Relaxed structures: R-3 Ba2BiSbO6(10-11) on R-3m Al4C3(0001)

2 cells of Ba2BiSbO6(10-11) on 6 of Al4C3(0001), with [1-10-1] along [10-10]; the film is strained by −3.8% and −4.9% in the plane and +4.6% along its normal. The learned potential PET-MAD placed the film on the substrate, for up to three pairs of terminations. DFT then relaxed up to 6 Å on each side of the interface, with the rest of the substrate held and the rest of the film rigid, and the same atoms of each slab alone.

The interface (72 Al, 16 Ba, 8 Bi, 54 C, 48 O and 8 Sb atoms), relaxed in r2SCAN+rVV10:
206
Lattice="0 5.7685 0 -9.9913 0 0 0 0 60.48" pbc="T T F"
Al -6.662 1.918 7.776
Al -3.332 1.918 7.776
Al -0.002 1.918 7.776
Al -8.328 4.802 7.776
Al -4.997 4.802 7.776
Al -1.667 4.802 7.776
C -8.328 2.879 8.013
C -4.997 2.879 8.013
C -1.667 2.879 8.013
C -6.663 5.763 8.013
C -3.332 5.763 8.013
C -0.002 5.763 8.013
Al -8.324 2.881 9.954
Al -4.994 2.881 9.954
Al -1.663 2.881 9.954
Al -9.989 5.765 9.954
Al -6.659 5.765 9.954
Al -3.328 5.765 9.954
C -6.661 1.919 10.961
C -3.33 1.919 10.961
C 0 1.919 10.961
C -8.326 4.804 10.961
C -4.996 4.804 10.961
C -1.665 4.804 10.961
Al -8.325 0.957 11.942
Al -4.994 0.957 11.942
Al -1.664 0.957 11.942
Al -9.99 3.841 11.942
Al -6.66 3.841 11.942
Al -3.329 3.841 11.942
C -8.326 0.961 13.852
C -4.996 0.961 13.852
C -1.665 0.961 13.852
C -6.661 3.846 13.852
C -3.33 3.846 13.852
C 0 3.846 13.852
Al -6.661 1.923 14.189
Al -3.33 1.923 14.189
Al 0 1.923 14.189
Al -8.326 4.807 14.189
Al -4.996 4.807 14.189
Al -1.665 4.807 14.189
Al -8.326 0.961 16.008
Al -4.996 0.961 16.008
Al -1.665 0.961 16.008
Al -6.661 3.846 16.008
Al -3.33 3.846 16.008
Al 0 3.846 16.008
C -6.661 1.923 16.345
C -3.33 1.923 16.345
C 0 1.923 16.345
C -8.326 4.807 16.345
C -4.996 4.807 16.345
C -1.665 4.807 16.345
Al -6.661 1.923 18.257
Al -3.33 1.923 18.257
Al 0 1.923 18.257
Al -8.326 4.807 18.257
Al -4.996 4.807 18.257
Al -1.665 4.807 18.257
C -8.326 0.961 19.248
C -4.996 0.961 19.248
C -1.665 0.961 19.248
C -6.661 3.846 19.248
C -3.33 3.846 19.248
C 0 3.846 19.248
Al -6.661 0 20.239
Al -3.33 0 20.239
Al 0 0 20.239
Al -8.326 2.884 20.239
Al -4.996 2.884 20.239
Al -1.665 2.884 20.239
C -6.661 0 22.151
C -3.33 0 22.151
C 0 0 22.151
C -8.326 2.884 22.151
C -4.996 2.884 22.151
C -1.665 2.884 22.151
Al -8.326 0.961 22.488
Al -4.996 0.961 22.488
Al -1.665 0.961 22.488
Al -6.661 3.846 22.488
Al -3.33 3.846 22.488
Al 0 3.846 22.488
Al -6.661 0 24.307
Al -3.33 0 24.307
Al 0 0 24.307
Al -8.326 2.884 24.307
Al -4.996 2.884 24.307
Al -1.665 2.884 24.307
C -8.326 0.961 24.644
C -4.996 0.961 24.644
C -1.665 0.961 24.644
C -6.661 3.846 24.644
C -3.33 3.846 24.644
C 0 3.846 24.644
Al -4.983 0.933 26.549
Al -1.698 0.954 26.547
Al -8.319 1.004 26.552
Al -3.31 3.843 26.563
Al -0.012 3.825 26.566
Al -6.649 3.874 26.564
C -6.646 0.018 27.543
C -0.012 0.001 27.495
C -4.983 2.894 27.522
C -8.327 2.891 27.601
C -1.674 2.873 27.558
C -3.326 5.761 27.551
Al -0.093 1.802 28.542
Al -6.559 1.947 28.509
Al -8.375 4.916 28.508
Al -3.396 1.921 28.561
Al -4.941 4.758 28.59
Al -1.601 4.853 28.589
Al -8.402 2.896 30.241
C -6.653 1.956 30.433
C -8.329 4.825 30.421
Al -6.667 0.01 30.528
C -3.356 1.925 30.483
C -0.034 1.888 30.471
Al -1.697 2.889 30.525
C -4.969 4.83 30.53
C -1.599 4.813 30.518
Al -3.26 0.005 30.704
Al -4.955 2.905 31.06
Al -9.935 5.765 31.191
Bi -7.508 2.89 32.767
O -5.384 2.9 32.946
O -9.853 5.755 33.077
Ba -5.2 0.006 33.595
Ba -0.906 2.905 33.57
O -3.035 1.49 34.081
O -3.037 4.303 34.059
O -7.543 1.355 34.208
O -7.532 4.449 34.239
Sb -8.877 0.01 34.839
Sb -3.948 2.901 35.002
O -0.027 1.413 35.636
O -0.016 4.375 35.673
O -5.051 1.55 35.914
O -5.055 4.251 35.895
Ba -2.326 0.017 36.13
Ba -7.354 2.9 36.369
O -2.679 2.916 36.532
O -7.795 0.042 36.563
Bi -5.696 0.025 37.483
Bi -0.674 2.911 37.474
O -3.695 0.039 38.631
O -8.69 2.923 38.631
Ba -8.974 0.015 38.843
Ba -3.978 2.899 38.843
O -6.311 1.596 39.035
O -1.315 4.481 39.035
O -1.409 1.483 39.166
O -6.405 4.367 39.166
Sb -2.353 0.021 40.097
Sb -7.349 2.905 40.097
O -8.289 1.444 41.029
O -3.294 4.329 41.029
O -3.389 1.332 41.158
O -8.385 4.216 41.158
Ba -5.723 0.026 41.353
Ba -0.728 2.91 41.353
O -1.011 0.004 41.562
O -6.007 2.889 41.562
Bi -9.024 0.037 42.684
Bi -4.029 2.921 42.684
O -7.044 0.072 43.805
O -2.049 2.956 43.805
Ba -2.332 0.048 44.017
Ba -7.328 2.932 44.017
O -9.661 1.63 44.209
O -4.665 4.514 44.209
O -4.759 1.516 44.34
O -9.755 4.4 44.34
Sb -5.703 0.055 45.271
Sb -0.707 2.939 45.271
O -1.648 1.478 46.203
O -6.643 4.362 46.203
O -6.739 1.365 46.332
O -1.743 4.249 46.332
Ba -9.073 0.059 46.527
Ba -4.077 2.943 46.527
O -4.361 0.037 46.736
O -9.356 2.922 46.736
Bi -2.369 0.06 47.894
Bi -7.381 2.942 47.888
O -0.33 0.076 48.869
O -5.315 2.959 48.955
Ba -5.657 0.066 49.06
Ba -0.757 2.961 49.267
O -7.964 1.45 49.518
O -7.967 4.477 49.507
O -3.074 1.534 49.563
O -3.087 4.413 49.598
Sb -9.061 0.074 50.418
Sb -4.088 2.957 50.521
O -5.369 1.545 51.335
O -0.035 1.478 51.326
O -0.037 4.442 51.325
O -5.388 4.339 51.353
Ba -2.177 0.091 51.771
Ba -7.92 2.96 51.756
O -2.923 2.943 52.016
O -7.718 0.078 52.135
Bi -5.757 0.068 52.712

The strained slab of R-3 Ba2BiSbO6(10-11) alone (16 Ba, 8 Bi, 48 O and 8 Sb atoms), relaxed in r2SCAN+rVV10:
80
Lattice="0 5.7685 0 -9.9913 0 0 0 0 33.6" pbc="T T F"
Bi -7.275 2.923 6.785
O -5.322 2.908 7.354
O -0.125 5.752 7.491
Ba -5.135 0.03 7.75
Ba -0.861 2.926 7.753
O -7.68 1.43 8.126
O -7.653 4.402 8.15
O -3.012 1.517 8.164
O -3.017 4.318 8.166
Sb -8.946 0.027 8.977
Sb -3.969 2.914 9.083
O -9.949 1.464 9.912
O -9.936 4.358 9.945
O -5.05 1.533 9.997
O -5.062 4.275 9.998
Ba -2.282 0.032 10.217
Ba -7.368 2.909 10.43
O -7.699 0.043 10.527
O -2.689 2.921 10.613
Bi -5.65 0.036 11.609
Bi -0.674 2.921 11.608
O -3.678 0.053 12.748
O -8.674 2.938 12.748
Ba -8.957 0.029 12.96
Ba -3.961 2.914 12.96
O -6.295 1.611 13.152
O -1.299 4.495 13.152
O -1.393 1.497 13.284
O -6.388 4.382 13.284
Sb -2.337 0.036 14.214
Sb -7.332 2.92 14.214
O -8.273 1.459 15.146
O -3.277 4.343 15.146
O -3.373 1.346 15.275
O -8.368 4.231 15.275
Ba -5.707 0.041 15.47
Ba -0.711 2.925 15.47
O -0.994 0.019 15.679
O -5.99 2.903 15.679
Bi -9.008 0.051 16.801
Bi -4.012 2.936 16.801
O -7.028 0.087 17.922
O -2.032 2.971 17.922
Ba -2.315 0.063 18.134
Ba -7.311 2.947 18.134
O -9.644 1.644 18.326
O -4.649 4.529 18.326
O -4.742 1.531 18.458
O -9.738 4.415 18.458
Sb -5.686 0.069 19.388
Sb -0.69 2.953 19.388
O -1.631 1.492 20.32
O -6.627 4.377 20.32
O -6.723 1.38 20.449
O -1.727 4.264 20.449
Ba -9.056 0.074 20.644
Ba -4.061 2.958 20.644
O -4.344 0.052 20.853
O -9.34 2.936 20.853
Bi -2.352 0.074 22.011
Bi -7.365 2.956 22.005
O -0.313 0.09 22.986
O -5.298 2.973 23.072
Ba -5.64 0.081 23.177
Ba -0.741 2.975 23.384
O -7.947 1.465 23.635
O -7.95 4.492 23.624
O -3.057 1.549 23.68
O -3.071 4.428 23.715
Sb -9.045 0.089 24.535
Sb -4.071 2.972 24.638
O -0.018 1.493 25.443
O -0.021 4.456 25.442
O -5.352 1.56 25.452
O -5.371 4.353 25.47
Ba -2.16 0.106 25.888
Ba -7.903 2.975 25.873
O -2.907 2.958 26.133
O -7.701 0.092 26.252
Bi -5.741 0.083 26.829
